Relaxed structures from a DFT study of CH3CH2O adsorbed on Mo(110) precovered with 10.7 F per nm²

They can include metastable forms and reference structures, such as a clean host or a free molecule. Learned potentials proposed many of the starting structures, and made any amorphous part.

A slab (C2F12H5Mo64O), relaxed in rev-vdW-DF2 with the first 32 atoms held:
84
Lattice="10.9074 0 0 -3.6358 10.2836 0 0 0 25" pbc="T T F"
Mo 0 0 6
Mo 2.727 0 6
Mo 5.454 0 6
Mo 8.181 0 6
Mo -0.909 2.571 6
Mo 1.818 2.571 6
Mo 4.545 2.571 6
Mo 7.272 2.571 6
Mo -1.818 5.142 6
Mo 0.909 5.142 6
Mo 3.636 5.142 6
Mo 6.363 5.142 6
Mo -2.727 7.713 6
Mo 0 7.713 6
Mo 2.727 7.713 6
Mo 5.454 7.713 6
Mo 0.909 1.285 8.226
Mo 3.636 1.285 8.226
Mo 6.363 1.285 8.226
Mo 9.089 1.285 8.226
Mo 0 3.856 8.226
Mo 2.727 3.856 8.226
Mo 5.454 3.856 8.226
Mo 8.181 3.856 8.226
Mo -0.909 6.427 8.226
Mo 1.818 6.427 8.226
Mo 4.545 6.427 8.226
Mo 7.272 6.427 8.226
Mo -1.818 8.998 8.226
Mo 0.909 8.998 8.226
Mo 3.636 8.998 8.226
Mo 6.363 8.998 8.226
Mo 1.832 2.561 10.412
Mo 7.258 2.566 10.421
Mo 6.377 5.145 10.441
Mo 0.016 7.694 10.429
Mo 5.463 7.693 10.424
Mo 4.53 10.272 10.44
Mo 5.451 0.008 10.518
Mo -0.889 2.555 10.473
Mo -1.817 5.142 10.475
Mo 0.927 5.131 10.488
Mo 3.657 5.133 10.496
Mo -2.718 7.717 10.452
Mo 2.712 7.717 10.469
Mo -3.619 10.27 10.486
Mo -0.905 10.26 10.456
Mo 4.562 2.561 10.555
Mo 0.989 1.216 12.634
Mo 3.589 1.321 12.615
Mo 9.01 1.381 12.575
Mo 8.248 3.868 12.59
Mo -0.951 6.415 12.612
Mo 4.49 6.455 12.63
Mo 3.812 8.972 12.615
Mo 6.332 8.959 12.597
Mo 0.242 3.686 12.66
Mo 2.678 3.809 12.709
Mo 5.712 3.874 12.704
Mo 7.243 6.399 12.684
Mo 1.904 6.52 12.707
Mo -1.629 8.864 12.671
Mo 0.829 8.942 12.695
Mo 6.549 1.317 12.802
F 10.191 0.385 14.004
F 0.286 5.451 14.038
F 4.699 0.278 14.053
F 9.517 3.046 14.087
F 8.519 5.516 14.125
O 5.748 5.58 14.07
F 7.535 8.093 14.102
F 1.82 0.057 14.221
F 3.024 5.425 14.151
F 3.422 2.679 14.268
F 1.522 7.84 14.323
F 3.529 10.122 14.312
F 6.091 2.62 14.389
C 5.684 5.532 15.544
H 4.979 4.723 15.784
H 4.253 7.151 15.758
H 6.691 5.239 15.875
H 5.968 7.656 15.897
C 5.249 6.857 16.122
H 5.186 6.755 17.216

A slab (C2F12H5Mo64O), relaxed in rev-vdW-DF2 with the first 32 atoms held:
84
Lattice="10.9074 0 0 -3.6358 10.2836 0 0 0 25" pbc="T T F"
Mo 0 0 6
Mo 2.727 0 6
Mo 5.454 0 6
Mo 8.181 0 6
Mo -0.909 2.571 6
Mo 1.818 2.571 6
Mo 4.545 2.571 6
Mo 7.272 2.571 6
Mo -1.818 5.142 6
Mo 0.909 5.142 6
Mo 3.636 5.142 6
Mo 6.363 5.142 6
Mo -2.727 7.713 6
Mo 0 7.713 6
Mo 2.727 7.713 6
Mo 5.454 7.713 6
Mo 0.909 1.285 8.226
Mo 3.636 1.285 8.226
Mo 6.363 1.285 8.226
Mo 9.089 1.285 8.226
Mo 0 3.856 8.226
Mo 2.727 3.856 8.226
Mo 5.454 3.856 8.226
Mo 8.181 3.856 8.226
Mo -0.909 6.427 8.226
Mo 1.818 6.427 8.226
Mo 4.545 6.427 8.226
Mo 7.272 6.427 8.226
Mo -1.818 8.998 8.226
Mo 0.909 8.998 8.226
Mo 3.636 8.998 8.226
Mo 6.363 8.998 8.226
Mo 5.433 0.005 10.443
Mo -1.79 5.13 10.421
Mo 3.64 5.136 10.418
Mo 6.379 5.15 10.449
Mo -3.607 10.279 10.427
Mo 8.189 0 10.454
Mo 1.833 2.566 10.484
Mo 4.569 2.559 10.5
Mo 7.277 2.571 10.489
Mo 9.989 2.584 10.455
Mo 0.918 5.138 10.479
Mo -2.73 7.73 10.466
Mo 0.004 7.704 10.499
Mo 2.726 7.693 10.475
Mo 5.464 7.694 10.477
Mo -0.879 10.27 10.519
Mo 3.626 8.981 12.487
Mo 9.192 1.115 12.602
Mo 0.879 1.362 12.591
Mo 5.379 3.841 12.567
Mo 7.406 6.26 12.605
Mo -0.948 6.483 12.607
Mo 3.748 1.238 12.688
Mo -0.067 3.75 12.7
Mo 2.737 3.915 12.654
Mo 8.202 3.916 12.672
Mo 2.062 6.332 12.665
Mo 4.645 6.371 12.701
Mo -1.882 8.908 12.684
Mo 6.415 9.063 12.688
Mo 6.43 1.121 12.768
Mo 1.023 9.068 12.763
F 6.704 3.099 14.036
F 0.352 5.595 14.006
F 4.858 8.242 14.034
F 2.14 0.503 14.056
F 1.313 3.057 14.141
F -0.53 8.11 14.092
O 4.975 0.417 14.207
F 3.981 3.116 14.159
F 2.054 7.865 14.208
F 7.956 0.946 14.294
F 9.443 3.609 14.305
F 6.115 6.11 14.259
F 7.644 8.765 14.324
C 5.057 0.59 15.672
H 6.115 0.424 15.922
H 4.805 1.643 15.864
H 0.772 8.876 16.206
H -0.544 10.088 16.163
C 0.512 9.922 16.412
H 0.642 10.1 17.49

A slab (C2F12H5Mo64O), relaxed in rev-vdW-DF2 with the first 32 atoms held:
84
Lattice="10.9074 0 0 -3.6358 10.2836 0 0 0 25" pbc="T T F"
Mo 0 0 6
Mo 2.727 0 6
Mo 5.454 0 6
Mo 8.181 0 6
Mo -0.909 2.571 6
Mo 1.818 2.571 6
Mo 4.545 2.571 6
Mo 7.272 2.571 6
Mo -1.818 5.142 6
Mo 0.909 5.142 6
Mo 3.636 5.142 6
Mo 6.363 5.142 6
Mo -2.727 7.713 6
Mo 0 7.713 6
Mo 2.727 7.713 6
Mo 5.454 7.713 6
Mo 0.909 1.285 8.226
Mo 3.636 1.285 8.226
Mo 6.363 1.285 8.226
Mo 9.089 1.285 8.226
Mo 0 3.856 8.226
Mo 2.727 3.856 8.226
Mo 5.454 3.856 8.226
Mo 8.181 3.856 8.226
Mo -0.909 6.427 8.226
Mo 1.818 6.427 8.226
Mo 4.545 6.427 8.226
Mo 7.272 6.427 8.226
Mo -1.818 8.998 8.226
Mo 0.909 8.998 8.226
Mo 3.636 8.998 8.226
Mo 6.363 8.998 8.226
Mo -0.908 2.568 10.437
Mo 4.557 2.594 10.438
Mo 7.286 2.563 10.431
Mo -2.709 7.701 10.417
Mo 2.744 7.708 10.418
Mo 1.819 2.583 10.451
Mo -1.794 5.141 10.481
Mo 0.923 5.123 10.525
Mo 3.639 5.146 10.542
Mo 6.357 5.15 10.47
Mo 0.027 7.717 10.47
Mo 5.481 7.723 10.461
Mo -3.629 10.278 10.479
Mo -0.889 10.275 10.481
Mo 1.842 10.271 10.468
Mo 4.55 10.267 10.493
Mo 8.162 3.812 12.529
Mo 0.889 1.232 12.571
Mo 3.581 1.258 12.597
Mo 6.297 1.326 12.608
Mo -1.027 6.364 12.629
Mo 4.51 6.454 12.621
Mo -1.762 8.925 12.623
Mo 3.717 8.947 12.645
Mo 9.136 1.39 12.697
Mo 5.561 3.705 12.69
Mo 1.854 6.503 12.661
Mo 7.293 6.457 12.689
Mo 6.568 8.847 12.674
Mo 1.163 8.868 12.67
Mo 2.742 3.62 12.761
Mo 0.056 3.659 12.795
F 7.605 0.499 14.042
F 0.381 5.642 14.024
F 2.146 0.403 14.059
F 4.854 0.425 14.078
F 10.376 0.392 14.102
O 9.328 3.026 14.133
F 5.828 5.639 14.066
F -0.388 8.292 14.116
F 3.126 5.905 14.18
F 5.062 8.454 14.216
F 4.244 3.482 14.3
F 8.562 6.06 14.304
F 1.46 3.403 14.399
C 9.069 2.893 15.58
H 7.978 2.987 15.701
H 9.372 1.869 15.847
H -1.389 4.945 16.119
H -0.001 3.822 16.252
C -1.086 3.925 16.384
H -1.318 3.762 17.448

A slab (C2F12H5Mo64O), relaxed in rev-vdW-DF2 with the first 32 atoms held:
84
Lattice="10.9074 0 0 -3.6358 10.2836 0 0 0 25" pbc="T T F"
Mo 0 0 6
Mo 2.727 0 6
Mo 5.454 0 6
Mo 8.181 0 6
Mo -0.909 2.571 6
Mo 1.818 2.571 6
Mo 4.545 2.571 6
Mo 7.272 2.571 6
Mo -1.818 5.142 6
Mo 0.909 5.142 6
Mo 3.636 5.142 6
Mo 6.363 5.142 6
Mo -2.727 7.713 6
Mo 0 7.713 6
Mo 2.727 7.713 6
Mo 5.454 7.713 6
Mo 0.909 1.285 8.226
Mo 3.636 1.285 8.226
Mo 6.363 1.285 8.226
Mo 9.089 1.285 8.226
Mo 0 3.856 8.226
Mo 2.727 3.856 8.226
Mo 5.454 3.856 8.226
Mo 8.181 3.856 8.226
Mo -0.909 6.427 8.226
Mo 1.818 6.427 8.226
Mo 4.545 6.427 8.226
Mo 7.272 6.427 8.226
Mo -1.818 8.998 8.226
Mo 0.909 8.998 8.226
Mo 3.636 8.998 8.226
Mo 6.363 8.998 8.226
Mo 1.824 2.561 10.428
Mo 7.27 2.557 10.405
Mo 0.91 5.113 10.444
Mo 6.345 5.123 10.437
Mo 0.012 7.706 10.411
Mo 5.437 7.709 10.42
Mo 4.542 10.268 10.419
Mo 4.545 2.561 10.49
Mo 10.001 2.559 10.487
Mo -1.803 5.134 10.484
Mo 3.634 5.146 10.522
Mo -2.709 7.694 10.473
Mo -3.627 10.281 10.482
Mo -0.898 10.263 10.472
Mo 1.842 10.278 10.509
Mo 2.745 7.698 10.571
Mo 1.008 1.254 12.611
Mo 9.044 1.369 12.597
Mo 5.639 3.816 12.613
Mo 8.15 3.873 12.613
Mo -0.833 6.367 12.626
Mo 1.746 6.444 12.621
Mo 7.206 6.537 12.589
Mo 6.369 9.044 12.59
Mo 6.429 1.269 12.676
Mo 3.676 1.396 12.659
Mo 0.181 3.724 12.7
Mo 2.659 3.805 12.699
Mo -1.591 8.832 12.677
Mo 0.85 8.967 12.676
Mo 4.747 6.433 12.794
Mo 3.911 9.014 12.776
F 10.305 0.405 14.018
O 9.444 2.958 13.992
F 8.369 5.545 14.043
F 2.007 0.171 14.142
F 4.809 0.326 14.075
F 2.861 5.413 14.064
F 7.601 8.166 14.081
F 0.041 5.282 14.238
F 1.719 7.887 14.203
F 7.316 0.19 14.313
F 3.363 2.692 14.317
F 5.33 4.966 14.308
F 4.33 7.704 14.391
C 9.304 2.914 15.466
H 8.597 2.097 15.678
H 8.85 3.873 15.751
H 0.186 1.744 15.872
H 0.43 3.523 15.911
C -0.268 2.706 16.142
H -0.432 2.706 17.231

A slab (F12Mo64), relaxed in rev-vdW-DF2 with the first 32 atoms held:
76
Lattice="10.9074 0 0 -3.6358 10.2836 0 0 0 25" pbc="T T F"
Mo 0 0 6
Mo 2.727 0 6
Mo 5.454 0 6
Mo 8.181 0 6
Mo -0.909 2.571 6
Mo 1.818 2.571 6
Mo 4.545 2.571 6
Mo 7.272 2.571 6
Mo -1.818 5.142 6
Mo 0.909 5.142 6
Mo 3.636 5.142 6
Mo 6.363 5.142 6
Mo -2.727 7.713 6
Mo 0 7.713 6
Mo 2.727 7.713 6
Mo 5.454 7.713 6
Mo 0.909 1.285 8.226
Mo 3.636 1.285 8.226
Mo 6.363 1.285 8.226
Mo 9.089 1.285 8.226
Mo 0 3.856 8.226
Mo 2.727 3.856 8.226
Mo 5.454 3.856 8.226
Mo 8.181 3.856 8.226
Mo -0.909 6.427 8.226
Mo 1.818 6.427 8.226
Mo 4.545 6.427 8.226
Mo 7.272 6.427 8.226
Mo -1.818 8.998 8.226
Mo 0.909 8.998 8.226
Mo 3.636 8.998 8.226
Mo 6.363 8.998 8.226
Mo 1.835 2.567 10.418
Mo 7.263 2.569 10.421
Mo 6.373 5.139 10.421
Mo 0.011 7.693 10.429
Mo 5.457 7.693 10.408
Mo 4.531 10.266 10.444
Mo 5.452 0.003 10.524
Mo -0.898 2.556 10.478
Mo 4.555 2.557 10.517
Mo -1.81 5.136 10.501
Mo 0.924 5.118 10.484
Mo 3.64 5.145 10.477
Mo -2.719 7.696 10.48
Mo 2.718 7.707 10.5
Mo -3.622 10.274 10.491
Mo -0.906 10.255 10.463
Mo 0.984 1.259 12.618
Mo 3.602 1.371 12.63
Mo 9.029 1.396 12.598
Mo 5.587 3.83 12.594
Mo 8.181 3.895 12.604
Mo 4.647 6.341 12.624
Mo -0.841 6.418 12.625
Mo 7.158 6.475 12.646
Mo 3.832 8.988 12.607
Mo 6.322 9.009 12.623
Mo 0.24 3.712 12.672
Mo 2.707 3.838 12.708
Mo 1.862 6.525 12.687
Mo -1.62 8.842 12.67
Mo 0.845 8.945 12.7
Mo 6.57 1.281 12.791
F 4.718 0.293 14.041
F 10.242 0.411 14.02
F 8.465 5.559 14.037
F 9.451 3.036 14.074
F 0.227 5.378 14.134
F 3.138 5.556 14.102
F 7.597 8.134 14.076
F 1.93 0.144 14.158
F 3.42 2.715 14.286
F 6.128 2.687 14.313
F 1.621 7.875 14.304
F 3.541 10.142 14.318
